Relaxed point defects in In2O3 (Ia-3)

Each is one defect in a periodic cell, named by the atoms that it adds and removes. Nearby atoms may have rearranged, and its site needn't be the most stable one. Unless it was free, the lattice is the bulk crystal's, which may come from another functional.

One interstitial K atom (In32KO48, charge +1), loosely relaxed in r2SCAN:
81
Lattice="0 0 -10.1578 0 10.1578 0 10.1578 0 0" pbc="T T T"
In 2.552 7.979 -10.153
O 3.874 1.457 -9.489
O 6.486 3.76 -9.21
O 1.414 6.473 -9.203
O 8.724 8.823 -9.19
O 3.623 4.077 -8.863
O 6.473 0.96 -8.75
O 9.199 1.45 -8.817
O 6.018 6.533 -8.84
O 4.116 8.731 -8.751
O 0.672 3.876 -8.703
O 8.768 6.086 -8.731
O 1.343 9.201 -8.716
K 1.627 1.631 -8.536
In 5.069 2.497 -8.026
In 10.137 7.613 -7.949
In 2.138 5.068 -7.666
In 7.98 0.011 -7.614
In 7.196 5.119 -7.649
In 9.763 2.837 -7.252
In 2.91 9.767 -7.329
In 5.12 7.57 -7.245
O 3.698 5.985 -6.554
O 4.078 1.302 -6.54
O 5.985 3.609 -6.465
O 6.444 9.183 -6.509
O 8.634 4.31 -6.354
O 0.953 6.486 -6.403
O 9.179 8.748 -6.413
O 1.459 0.674 -6.291
O 1.301 3.623 -6.085
O 8.732 1.412 -6.046
O 6.473 6.403 -6.036
O 3.808 8.636 -5.855
In 5.135 0.001 -5.081
In 2.497 2.138 -5.095
In 5.034 5.034 -5.129
In 7.618 7.943 -5.081
In 7.571 2.918 -5.043
In 0.002 5.082 -5.029
In 2.515 7.196 -5.046
In 10.124 10.153 -5.022
O 3.61 3.698 -4.178
O 6.534 1.323 -4.145
O 8.73 6.432 -4.092
O 1.432 8.767 -4.079
O 4.128 6.473 -3.761
O 3.761 0.953 -3.678
O 0.961 1.412 -3.691
O 9.184 3.654 -3.72
O 6.404 4.127 -3.691
O 6.072 8.73 -3.732
O 1.325 6.018 -3.63
O 8.813 9.188 -3.641
In 5.119 2.513 -2.968
In 10.154 7.619 -2.885
In 2.919 5.12 -2.593
In 2.216 10.135 -2.552
In 7.944 5.082 -2.546
In 7.279 10.154 -2.544
In 0.011 2.55 -2.184
In 5.084 7.618 -2.221
O 4.312 3.808 -1.529
O 8.824 0.973 -1.439
O 6.087 1.432 -1.395
O 1.414 4.114 -1.432
O 6.433 6.071 -1.434
O 9.188 6.522 -1.351
O 3.752 9.178 -1.416
O 0.976 8.721 -1.342
O 1.45 1.342 -0.964
O 8.748 3.75 -0.985
O 3.656 6.442 -0.98
O 6.523 8.812 -0.976
In 2.841 2.908 -0.402
In 10.072 10.067 -0.094
In 7.614 2.214 -0.026
In 5.084 5.134 -0.005
In 10.154 5.142 -0.04
In 7.62 7.278 -0.009
In 5.143 10.124 -0.011
